Relaxed structures from a DFT study of interstitial O next to interstitial O in ZrO2 (P21/c)

They can include metastable forms, forms that only their symmetry keeps from distorting, and reference structures, such as a clean host or a free molecule. Many lattices were held, and may come from another functional. Learned potentials proposed many of the starting structures, and made any amorphous part.

A supercell with the defect (98 O and 48 Zr atoms, charge +1, net moment 1 μB), relaxed in HSE06:
146
Lattice="-4.2917 -10.4497 -5.2508 4.2917 -10.4497 5.2508 -11.1685 5.2249 5.2802" pbc="T T T"
Zr -3.382 -10.208 -3.725
O -4.914 -9.093 -2.745
O -4.514 -11.784 -2.476
O -4.476 -6.545 -2.5
O -7.504 -8.923 -2.027
O -2.604 -14.761 -1.86
O -2.607 -9.529 -1.829
O -2.608 -4.31 -1.836
Zr -5.948 -5.299 -1.596
Zr -6.047 -10.691 -1.482
O -8.158 -10.091 -1.457
Zr -3.808 -13.296 -1.103
Zr -3.818 -8.054 -1.102
Zr -9.205 -8.09 -1.037
O -2.122 -17.348 -0.771
O -7.173 -12.298 -0.81
O -2.112 -12.15 -0.783
O -12.424 -6.946 -0.765
O -2.131 -6.919 -0.779
O -7.456 -6.782 -0.757
O -7.665 -5.557 -0.206
O -0.219 -19.615 -0.128
O -5.365 -14.416 -0.108
O -0.211 -14.403 -0.131
O -10.633 -9.22 -0.067
O -5.42 -9.168 -0.102
O -0.23 -9.175 -0.13
O -10.51 -3.979 -0.115
O -5.32 -3.889 -0.134
O -0.247 -3.949 -0.115
O -4.918 -11.707 0.136
O -5.039 -6.488 0.114
O -10.127 -6.553 0.156
O -3.013 -14.001 0.745
O -8.218 -8.694 0.772
O -3.07 -8.731 0.793
O -13.341 -3.515 0.807
O -3.036 -3.485 0.827
O -8.231 -3.441 0.846
Zr -1.35 -18.067 1.091
Zr -6.495 -12.863 1.113
Zr -1.334 -12.832 1.084
Zr -1.342 -7.616 1.098
Zr -11.632 -2.406 1.125
Zr -6.488 -2.387 1.117
Zr -1.332 -2.373 1.13
Zr -6.453 -7.69 1.213
Zr -11.699 -7.621 1.166
Zr 0.948 -15.463 1.501
Zr -4.247 -15.447 1.515
Zr -9.393 -10.235 1.542
Zr -4.221 -10.246 1.542
Zr 0.918 -10.225 1.521
Zr -9.369 -5.024 1.538
Zr -4.243 -5.004 1.525
Zr 0.896 -5.012 1.521
Zr -4.245 0.23 1.531
O -2.534 -11.36 1.848
O -7.674 -11.334 1.825
O -2.549 -6.132 1.838
O -2.56 -16.613 1.906
O -12.866 -6.123 1.882
O -7.696 -0.886 1.85
O -2.533 -0.834 1.88
O -7.732 -6.258 1.963
O -5.796 -14.345 2.518
O -0.63 -14.331 2.487
O -10.958 -9.106 2.533
O -5.804 -9.124 2.534
O -0.659 -9.109 2.501
O -10.949 -3.9 2.511
O -5.824 -3.936 2.492
O -0.66 -3.879 2.515
O -5.829 1.332 2.526
O -0.216 -6.561 2.742
O -5.402 -1.416 2.739
O -5.385 -17.02 2.783
O -10.502 -11.781 2.766
O -5.357 -11.791 2.771
O -0.202 -11.793 2.758
O -10.524 -6.564 2.779
O -5.348 -6.598 2.772
O -10.512 -1.353 2.772
O -3.383 -14.611 3.295
O -8.64 -14.77 3.436
O -3.472 -9.553 3.429
O -8.614 -9.536 3.412
O 1.696 -9.522 3.373
O -3.502 -4.369 3.426
O -8.619 -4.34 3.417
O -8.648 0.884 3.449
Zr -6.954 -15.886 3.745
Zr -12.075 -10.662 3.747
Zr -1.756 -10.661 3.745
Zr -1.772 -5.45 3.731
Zr -6.951 -0.269 3.735
Zr -6.929 -10.68 3.753
Zr -6.912 -5.46 3.769
Zr -12.076 -5.44 3.757
Zr -12.072 -0.222 3.76
Zr 0.483 -8.061 4.14
Zr -9.834 -13.274 4.173
Zr -4.675 -13.248 4.172
Zr 0.532 -13.241 4.16
Zr -9.824 -8.052 4.169
Zr -4.658 -8.07 4.193
Zr -9.829 -2.855 4.16
Zr -4.668 -2.858 4.159
Zr -9.841 2.39 4.179
O -8.119 -12.163 4.478
O -2.957 -12.138 4.491
O 2.192 -12.12 4.506
O -8.131 -6.923 4.526
O -2.963 -6.941 4.481
O -8.128 -1.735 4.479
O -1.094 -9.158 5.143
O -6.236 -3.963 5.145
O -6.237 -9.189 5.151
O -10.943 -11.723 5.4
O -5.792 -11.725 5.391
O -0.611 -11.668 5.396
O -10.944 -6.496 5.403
O -5.785 -6.502 5.403
O -0.632 -6.496 5.386
O -10.949 -1.275 5.395
O -5.779 -1.286 5.384
O -10.94 3.965 5.419
O 1.285 -8.791 5.941
O -9.049 -3.535 6.04
O -9.044 -8.754 6.052
O -3.909 -8.732 6.073
O -3.916 -3.511 6.069
O -9.096 1.718 6.074
Zr -7.354 -7.615 6.387
Zr -2.203 -7.604 6.362
Zr -7.354 -2.393 6.372
Zr -5.114 -10.23 6.805
Zr -5.114 -5.005 6.796
O -8.539 -11.359 7.113
O -8.565 -6.149 7.141
O -3.405 -6.114 7.099
O -8.557 -0.911 7.109
O -6.679 -9.109 7.786
O -6.674 -3.874 7.776
O -6.222 -6.56 8.033
Zr -7.776 -5.428 9.007
